Relaxed point defects in Nb2O5 (I-4)

Each is one defect in a periodic cell, named by the atoms that it adds and removes. Nearby atoms may have rearranged, and its site needn't be the most stable one. Unless it was free, the lattice is the bulk crystal's, which may come from another functional.

Nb in place of one O atom (Nb31O74, charge +7), loosely relaxed in r2SCAN:
105
Lattice="0 0 -11.4277 7.949 -7.949 -5.7138 -7.949 -7.949 -5.7138" pbc="T T T"
O -0.8 -14.195 -19.076
O 2.885 -12.461 -19.064
O 0.243 -11.645 -19.134
Nb 1.849 -10.812 -19.102
Nb -1.572 -12.539 -18.991
O -4.613 -10.417 -17.353
O 6.014 -8.661 -17.365
O 2.428 -10.569 -17.17
Nb 4.329 -9.642 -17.205
O -1.951 -8.591 -17.065
O -1.709 -11.981 -17.042
Nb -2.777 -10.252 -17.021
O 0.858 -8.925 -15.646
O -7.675 -7.978 -15.39
O -3.938 -6.248 -15.354
O 2.731 -12.505 -15.334
Nb 1.806 -10.722 -15.289
O 3.901 -9.732 -15.261
O -1.187 -6.952 -15.28
O 0.194 -11.539 -15.234
O 2.642 -5.453 -15.152
O -2.495 -10.473 -15.116
O -0.686 -14.134 -15.009
Nb -1.594 -12.496 -15.02
Nb -0.041 -7.967 -14.253
O 6.206 -8.813 -13.501
Nb -7.869 -8.018 -13.501
O 2.262 -10.42 -13.412
Nb 4.525 -9.579 -13.407
O -6.083 -7.111 -13.351
O 1.047 -6.776 -13.354
Nb -4.452 -6.304 -13.418
O -2.352 -5.371 -13.424
O -4.41 -10.843 -13.309
O -3.461 -8.143 -13.346
O 3.629 -7.759 -13.257
O 4.559 -5.093 -13.279
O -1.729 -11.941 -13.184
Nb -2.794 -9.818 -13.192
O -0.867 -9.291 -13.225
Nb 2.908 -6.084 -13.203
O 1.732 -4.102 -13.232
O -1.145 -6.996 -11.669
Nb -1.843 -5.081 -11.55
O 2.499 -12.64 -11.537
Nb 1.793 -10.722 -11.493
O 3.948 -9.805 -11.486
O -3.847 -6.214 -11.483
O 0.756 -1.881 -11.511
O -0.551 -14.067 -11.432
O 1.288 -8.814 -11.445
O -7.884 -7.975 -11.44
O -0.147 -4.433 -11.364
O -2.741 -3.378 -11.435
Nb -1.578 -12.533 -11.327
O 0.104 -11.321 -11.322
O -2.711 -10.305 -11.256
O 2.629 -5.525 -11.345
Nb 1.615 -3.517 -11.347
Nb 0.015 -7.836 -10.507
O 2.32 -10.464 -9.566
Nb 4.356 -9.579 -9.599
Nb 7.8 -7.992 -9.645
Nb -4.321 -6.139 -9.618
O -2.262 -5.487 -9.625
O -1.831 -11.892 -9.462
O 6.111 -8.832 -9.482
O 3.48 -7.786 -9.523
O -5.914 -7.317 -9.471
O 0.925 -6.586 -9.505
O 4.613 -5.232 -9.487
O 1.923 -3.941 -9.483
Nb -2.687 -9.93 -9.359
O -1.052 -8.986 -9.441
Nb 2.858 -6.06 -9.416
O -3.68 -8.208 -8.951
O -4.666 -10.431 -8.873
Nb -5.453 -8.707 -8.144
O 3.862 -9.715 -7.666
O -3.781 -5.92 -7.723
Nb -1.754 -5.058 -7.735
O -2.753 -3.417 -7.662
O -7.402 -7.946 -7.598
O -1.047 -6.932 -7.569
O -0.073 -4.366 -7.59
O 0.935 -1.811 -7.562
O -2.283 -10.456 -7.515
O 2.597 -5.569 -7.533
Nb 1.748 -3.462 -7.542
O 0.898 -9.03 -7.252
O -5.099 -7.803 -6.428
Nb -0.165 -7.885 -6.261
Nb 7.75 -8.07 -5.816
Nb -4.317 -6.125 -5.847
O -2.379 -5.403 -5.773
O 3.427 -7.812 -5.645
O 0.916 -6.511 -5.573
Nb 2.849 -6.093 -5.633
O 4.638 -5.289 -5.633
O 1.968 -3.86 -5.589
Nb -1.907 -5.03 -3.864
O -0.213 -4.243 -3.838
O -2.913 -3.444 -3.842
Nb 1.611 -3.642 -3.711
O 0.986 -1.754 -3.506

Nb in place of one O atom (Nb31O74, charge +2, atomic moments summing to 0.9 μB), loosely relaxed in r2SCAN:
105
Lattice="0 0 -11.4277 7.949 -7.949 -5.7138 -7.949 -7.949 -5.7138" pbc="T T T"
O -0.796 -14.062 -19.056
O 0.124 -11.447 -19.104
O 2.73 -12.523 -19.023
Nb -1.664 -12.439 -19.013
Nb 1.782 -10.692 -19.043
O 0.068 -15.795 -17.16
O 2.381 -10.47 -17.17
Nb 4.43 -9.61 -17.204
O -0.823 -9.216 -17.242
O 6.083 -8.745 -17.182
O -3.42 -8.151 -17.212
O -1.778 -11.898 -17.105
O -4.511 -10.722 -17.075
Nb -2.768 -9.877 -17.093
O 2.849 -12.465 -15.309
Nb 1.895 -10.825 -15.294
O 3.986 -9.736 -15.279
O 1.331 -8.853 -15.269
O -7.786 -7.88 -15.256
O -1.262 -7.13 -15.332
O -4.02 -6.227 -15.282
O -0.919 -14.114 -15.221
Nb -1.611 -12.43 -15.192
O 0.191 -11.491 -15.239
O -2.438 -10.256 -15.194
O 2.479 -5.63 -15.188
Nb 0.035 -8.021 -14.269
O 2.385 -10.512 -13.391
Nb 4.431 -9.579 -13.372
O 6.09 -8.741 -13.392
Nb 7.896 -7.964 -13.373
O -2.361 -5.433 -13.418
O 0.073 -15.772 -13.347
O -1.794 -11.921 -13.287
O -4.504 -10.719 -13.294
Nb -2.776 -9.881 -13.262
O -3.387 -8.148 -13.286
O 3.451 -7.78 -13.296
O -6.064 -7.23 -13.312
Nb -4.439 -6.45 -13.299
Nb 2.796 -6.075 -13.264
O 4.492 -5.172 -13.273
O 1.797 -3.997 -13.295
O -0.8 -9.286 -13.208
O 0.861 -6.722 -13.236
O -2.841 -3.425 -11.566
Nb 1.783 -10.691 -11.531
Nb -1.864 -5.106 -11.496
O -0.784 -14.052 -11.361
O 2.704 -12.518 -11.45
Nb -1.668 -12.44 -11.364
O -2.493 -10.306 -11.357
O 3.906 -9.694 -11.433
O -1.267 -7.044 -11.437
O -3.908 -6.172 -11.445
O 2.46 -5.562 -11.372
O -0.183 -4.424 -11.44
Nb 1.647 -3.445 -11.4
O 0.762 -1.839 -11.449
O 0.126 -11.415 -11.347
O 1.368 -8.808 -11.228
Nb -0.013 -7.879 -10.357
Nb 4.394 -9.366 -9.573
O 6.199 -8.923 -9.556
O -6.113 -7.132 -9.568
Nb -4.48 -6.339 -9.573
O -2.339 -5.311 -9.575
Nb 3.253 -12.102 -9.535
O -1.834 -11.91 -9.477
O -4.497 -10.786 -9.501
Nb -2.82 -9.831 -9.458
O -3.512 -8.139 -9.505
O 3.574 -7.622 -9.523
Nb 2.813 -5.91 -9.455
O 4.475 -5.005 -9.511
O 1.778 -3.947 -9.478
O -0.919 -9.134 -9.314
O 0.853 -6.599 -9.337
O 1.336 -8.823 -7.929
O 3.888 -9.704 -7.697
O -1.396 -7.004 -7.673
O -3.968 -6.113 -7.68
Nb -1.884 -5.062 -7.68
O -2.574 -10.368 -7.575
O 2.552 -5.513 -7.558
O -0.183 -4.421 -7.602
O -2.862 -3.404 -7.558
O 0.764 -1.839 -7.553
Nb 1.642 -3.449 -7.546
Nb -0.005 -7.942 -6.88
Nb 7.88 -7.967 -5.753
O -6.074 -7.224 -5.801
O 0.867 -6.727 -5.786
Nb -4.445 -6.462 -5.84
O 3.474 -7.774 -5.746
Nb 2.797 -6.087 -5.652
O -2.395 -5.382 -5.728
O 4.498 -5.157 -5.665
O 1.783 -3.993 -5.667
Nb -1.757 -5.262 -3.883
O -0.163 -4.439 -3.822
O -2.894 -3.473 -3.822
Nb 1.677 -3.469 -3.761
O 0.847 -1.835 -3.77
Nb -0.022 -0.042 -3.846

Nb in place of one O atom (Nb31O74, charge +4, atomic moments summing to 0.8 μB), loosely relaxed in r2SCAN:
105
Lattice="0 0 -11.4277 7.949 -7.949 -5.7138 -7.949 -7.949 -5.7138" pbc="T T T"
O -0.717 -14.038 -19.053
O 0.162 -11.437 -19.056
Nb 1.851 -10.807 -19.123
Nb -1.624 -12.455 -19.031
O 2.794 -12.494 -19.028
O -3.374 -8.226 -17.299
O 2.282 -10.479 -17.18
Nb 4.439 -9.563 -17.18
O -1.774 -11.933 -17.089
O -4.465 -10.786 -17.113
Nb -2.745 -10.014 -17.057
O 6.088 -8.818 -17.104
Nb 7.908 -7.922 -17.052
O -0.805 -9.245 -17.005
O 2.902 -12.472 -15.345
Nb 1.895 -10.838 -15.318
O 3.911 -9.739 -15.276
O -1.331 -6.997 -15.34
O -4.062 -6.121 -15.319
O 0.206 -11.507 -15.213
O -2.481 -10.327 -15.162
O 2.496 -5.557 -15.203
O -0.807 -14.094 -15.114
Nb -1.622 -12.457 -15.14
O 1.414 -8.941 -15.021
Nb 0.005 -7.931 -14.338
Nb 4.477 -9.381 -13.461
O 6.081 -8.596 -13.377
O -3.45 -8.092 -13.393
O 3.425 -7.724 -13.393
Nb -4.476 -6.309 -13.369
O -2.436 -5.257 -13.409
O -1.804 -11.896 -13.274
O -4.493 -10.732 -13.309
O -6.085 -7.192 -13.315
O 0.823 -6.646 -13.303
Nb 2.796 -5.985 -13.291
O 4.522 -5.154 -13.301
O 1.799 -3.972 -13.298
O 2.574 -10.94 -13.212
Nb -2.799 -9.793 -13.243
O -0.863 -9.155 -13.247
Nb -7.895 -7.943 -13.233
O 1.301 -8.704 -11.622
O -1.385 -6.979 -11.567
Nb 1.674 -10.563 -11.464
O 3.909 -9.715 -11.533
Nb -1.903 -5.028 -11.477
O -0.861 -14.085 -11.377
Nb -1.702 -12.438 -11.369
O 0.156 -11.541 -11.437
O -2.55 -10.266 -11.363
O 7.78 -7.984 -11.37
O -3.984 -6.242 -11.439
O 2.504 -5.579 -11.392
O -0.215 -4.361 -11.419
O -2.952 -3.457 -11.411
Nb 1.634 -3.442 -11.384
O 0.898 -1.786 -11.375
Nb -0.057 -7.822 -10.599
O 2.332 -10.609 -9.627
O -0.842 -9.161 -9.587
O 3.455 -7.792 -9.602
Nb -4.434 -6.302 -9.569
O -2.354 -5.46 -9.565
O -1.789 -11.888 -9.487
O -4.476 -10.721 -9.483
Nb 4.434 -9.478 -9.537
O 6.108 -8.855 -9.489
O -6.09 -7.134 -9.464
O 0.844 -6.632 -9.515
Nb 2.812 -6.029 -9.484
O 4.512 -5.166 -9.492
O 1.823 -3.995 -9.491
O -0.06 -0.109 -9.476
Nb -2.781 -9.782 -9.419
Nb -7.879 -7.953 -9.426
O -3.464 -8.077 -9.254
O 3.995 -9.854 -7.699
O 1.343 -8.857 -7.714
O -1.264 -7.11 -7.675
Nb -1.727 -5.205 -7.737
O -2.588 -3.312 -7.748
O -2.417 -10.327 -7.58
O 2.504 -5.62 -7.577
O -0.081 -4.507 -7.623
Nb 1.69 -3.447 -7.573
O -4.088 -5.741 -7.492
O 0.773 -1.858 -7.53
Nb 0.04 -8.024 -6.674
Nb -3.797 -3.894 -6.207
O 3.478 -7.785 -5.775
O -6.17 -7.079 -5.757
O -2.355 -5.449 -5.797
Nb -4.39 -6.658 -5.723
Nb 2.786 -6.083 -5.672
O 4.472 -5.141 -5.661
O 1.79 -4.02 -5.682
O 0.881 -6.795 -5.553
O -2.988 -3.494 -4.37
Nb -1.832 -5.134 -3.818
O -0.227 -4.335 -3.755
Nb 1.705 -3.447 -3.791
O 0.86 -1.818 -3.842
O -0.131 -0.162 -1.861

Nb in place of one O atom (Nb31O74, charge +6, atomic moments summing to 0.9 μB), loosely relaxed in r2SCAN:
105
Lattice="0 0 -11.4277 7.949 -7.949 -5.7138 -7.949 -7.949 -5.7138" pbc="T T T"
Nb 1.855 -10.818 -19.116
O -0.818 -14.159 -19.023
Nb -1.628 -12.492 -18.968
O 2.893 -12.485 -19.045
O 0.212 -11.58 -19.043
O 6.172 -8.921 -17.347
O -4.436 -10.95 -17.208
O 2.356 -10.453 -17.19
Nb 4.323 -9.631 -17.188
O -1.778 -11.862 -17.081
Nb -2.837 -9.912 -17.057
O -1.069 -9 -17.05
O 2.711 -12.469 -15.401
O 1.278 -8.784 -15.353
O -7.642 -8.016 -15.384
O -1.272 -6.903 -15.36
Nb 1.802 -10.665 -15.261
O 3.92 -9.72 -15.258
O -0.779 -14.098 -15.194
Nb -1.642 -12.422 -15.157
O 0.149 -11.401 -15.241
O -2.556 -10.304 -15.189
O -3.984 -6.384 -15.231
O 2.469 -5.581 -15.184
Nb -0.029 -7.881 -14.353
O 6.148 -8.793 -13.518
O 2.355 -10.571 -13.36
Nb 4.466 -9.571 -13.374
O -2.319 -5.309 -13.359
O -1.755 -11.926 -13.274
O -4.446 -10.761 -13.285
O -0.847 -9.184 -13.305
O -3.45 -8.134 -13.272
O 3.475 -7.788 -13.301
O 0.875 -6.701 -13.275
Nb -4.507 -6.333 -13.317
Nb 2.824 -6.082 -13.251
O 4.508 -5.162 -13.26
O 1.732 -4.074 -13.273
Nb -2.751 -9.794 -13.221
O -6.145 -7.136 -13.235
O 1.319 -1.552 -11.862
Nb 1.834 -10.803 -11.465
O 4 -9.711 -11.458
O -1.148 -6.89 -11.483
O -3.844 -6.276 -11.463
Nb -1.856 -5.035 -11.465
O -0.815 -14.126 -11.372
O 2.59 -12.715 -11.359
Nb -1.668 -12.439 -11.36
O 0.154 -11.455 -11.378
O 1.294 -8.901 -11.432
O 2.433 -5.565 -11.351
Nb 1.667 -3.472 -11.391
O -2.933 -3.442 -11.387
O -2.507 -10.314 -11.335
O -0.26 -4.122 -11.35
Nb 0.056 -7.883 -10.475
Nb -4.514 -6.17 -9.659
O 2.403 -10.542 -9.577
Nb 4.446 -9.583 -9.558
Nb 7.871 -7.945 -9.61
O -6.036 -7.3 -9.629
O -1.017 -9.013 -9.452
O 3.56 -7.74 -9.534
O -2.468 -5.425 -9.531
O 4.536 -5.118 -9.521
O 1.818 -3.888 -9.509
O -1.787 -11.919 -9.445
O -4.453 -10.931 -9.416
Nb -2.766 -9.911 -9.393
Nb 2.847 -6.055 -9.448
O 6.218 -8.888 -9.285
O 0.908 -6.685 -9.339
O -3.851 -8.409 -9.001
O 3.917 -9.734 -7.663
O 1.159 -8.942 -7.725
Nb -5.498 -8.359 -7.678
O -4.541 -6.425 -7.652
Nb -1.786 -5.012 -7.739
O -0.126 -4.372 -7.706
Nb 0.018 -0.066 -7.729
O -1.426 -6.961 -7.642
O 2.578 -5.519 -7.565
O -2.896 -3.461 -7.621
Nb 1.758 -3.446 -7.55
O 0.854 -1.815 -7.573
O -2.422 -10.378 -7.535
O -7.302 -7.485 -7.502
Nb -0.065 -7.904 -6.767
O -4.049 -8.346 -6.068
Nb 7.761 -8.008 -5.766
O 0.897 -6.674 -5.769
O -2.489 -5.397 -5.809
O 3.577 -7.732 -5.687
Nb -4.229 -6.208 -5.677
O 4.509 -5.106 -5.654
O -0.053 -0.15 -5.699
Nb 2.814 -6.069 -5.642
O 1.76 -3.923 -5.641
O -2.942 -3.46 -3.927
Nb -1.841 -5.01 -3.782
O -0.241 -4.178 -3.82
Nb 1.699 -3.484 -3.718
O 1.153 -1.653 -3.236
